Relaxed crystal structures

KTlO (F-43m), relaxed in r2SCAN+rVV10:
{"group": "F-43m", "cell": {"a": 10.414}, "sites": [["K", "16e", 0.3657, 0.3657, 0.3657], ["Tl", "16e", 0.8815, 0.8815, 0.8815], ["O", "16e", 0.1153, 0.1153, 0.1153]]}

CsTlO (F-43m), relaxed in r2SCAN+rVV10:
{"group": "F-43m", "cell": {"a": 10.981}, "sites": [["Cs", "16e", 0.3737, 0.3737, 0.3737], ["Tl", "16e", 0.8875, 0.8875, 0.8875], ["O", "16e", 0.1095, 0.1095, 0.1095]]}

CsNaO (P4/nmm), relaxed in r2SCAN+rVV10:
{"group": "P4/nmm", "origin": 2, "cell": {"a": 3.908, "c": 8.029}, "sites": [["Cs", "2c", 0.25, 0.25, 0.6748], ["Na", "2a", 0.75, 0.25, 0], ["O", "2c", 0.25, 0.25, 0.162]]}

NaTlO (C2/m), relaxed in r2SCAN+rVV10:
{"group": "C2/m", "cell": {"a": 11.695, "b": 3.415, "c": 5.942, "beta": 111.42}, "sites": [["Na", "4i", 0.3519, 0, 0.6612], ["Tl", "4i", 0.8852, 0, 0.1748], ["O", "4i", 0.2564, 0, 0.2407]]}

NaTlO (P21/m), relaxed in r2SCAN+rVV10:
{"group": "P2_1/m", "cell": {"a": 5.832, "b": 3.49, "c": 5.768, "beta": 103.05}, "sites": [["Na", "2e", 0.2017, 0.75, 0.6243], ["Tl", "2e", 0.2526, 0.25, 0.1486], ["O", "2e", -0.0139, 0.75, 0.2317]]}

NaTlO (Pnma), relaxed in r2SCAN+rVV10:
{"group": "Pnma", "cell": {"a": 11.437, "b": 3.467, "c": 5.809}, "sites": [["Na", "4c", 0.0987, 0.75, 0.5835], ["Tl", "4c", 0.127, 0.25, 0.0859], ["O", "4c", -0.0018, 0.75, 0.2355]]}

KTlO (P21/m), relaxed in r2SCAN+rVV10:
{"group": "P2_1/m", "cell": {"a": 6.712, "b": 3.605, "c": 6.134, "beta": 105.2}, "sites": [["K", "2e", 0.2311, 0.75, 0.6463], ["Tl", "2e", 0.2152, 0.25, 0.1484], ["O", "2e", -0.0025, 0.75, 0.2175]]}

KTlO (Pnma), relaxed in r2SCAN:
{"group": "Pnma", "cell": {"a": 11.937, "b": 3.657, "c": 6.567}, "sites": [["K", "4c", 0.8116, 0.75, 0.3022], ["Tl", "4c", 0.0625, 0.25, 0.193], ["O", "4c", 0.8864, 0.25, 0.0377]]}

NaTlO (Pnma), relaxed in r2SCAN:
{"group": "Pnma", "cell": {"a": 11.247, "b": 3.546, "c": 5.658}, "sites": [["Na", "4c", 0.7954, 0.75, 0.2697], ["Tl", "4c", 0.0584, 0.25, 0.2353], ["O", "4c", 0.8727, 0.25, 0.0443]]}

NaTlO (R3m), relaxed in r2SCAN:
{"group": "R3m", "cell": {"a": 3.486, "c": 17.146}, "sites": [["Na", "3a", 0, 0, 0.181], ["Tl", "3a", 0, 0, -0.005], ["O", "3a", 0, 0, 0.5787]]}

NaTlO (P3m1), relaxed in r2SCAN:
{"group": "P3m1", "cell": {"a": 3.47, "c": 5.354}, "sites": [["Na", "1a", 0, 0, 0], ["O", "1b", "1/3", "2/3", 0.2182], ["Tl", "1c", "2/3", "1/3", 0.4785]]}

KTlO (Cm), relaxed in r2SCAN:
{"group": "Cm", "cell": {"a": 12.458, "b": 7.25, "c": 8.179, "beta": 128.79}, "sites": [["K", "2a", 0.44, 0, 0.248], ["K", "2a", 0.0806, 0, 0.7888], ["K", "4b", 0.8327, 0.2533, 0.788], ["Tl", "2a", 0.941, 0, 0.243], ["Tl", "4b", 0.6862, 0.2462, 0.2383], ["Tl", "2a", 0.5947, 0, 0.8008], ["O", "2a", 0.0136, 0, 0.0276], ["O", "2a", 0.5262, 0, 0.009], ["O", "4b", 0.7584, 0.2299, 0.0277]]}

NaTlO (Cm), relaxed in r2SCAN+rVV10:
{"group": "Cm", "cell": {"a": 11.729, "b": 6.921, "c": 7.407, "beta": 131.09}, "sites": [["Na", "2a", 0.417, 0, 0.198], ["Na", "2a", 0.079, 0, 0.806], ["Na", "4b", 0.8265, 0.2481, 0.7974], ["Tl", "2a", 0.9434, 0, 0.2705], ["Tl", "4b", 0.6856, 0.2458, 0.2577], ["Tl", "2a", 0.5633, 0, 0.7407], ["O", "2a", -0.004, 0, 0.0081], ["O", "2a", 0.4969, 0, -0.0234], ["O", "4b", 0.7483, 0.244, 0.0146]]}

LiAgO (I4/mmm), relaxed in r2SCAN+rVV10:
{"group": "I4/mmm", "cell": {"a": 9.136, "c": 3.731}, "sites": [["Li", "8i", 0.3643, 0, 0], ["Ag", "8h", 0.3388, 0.3388, 0], ["O", "8j", 0.1773, 0.5, 0]]}
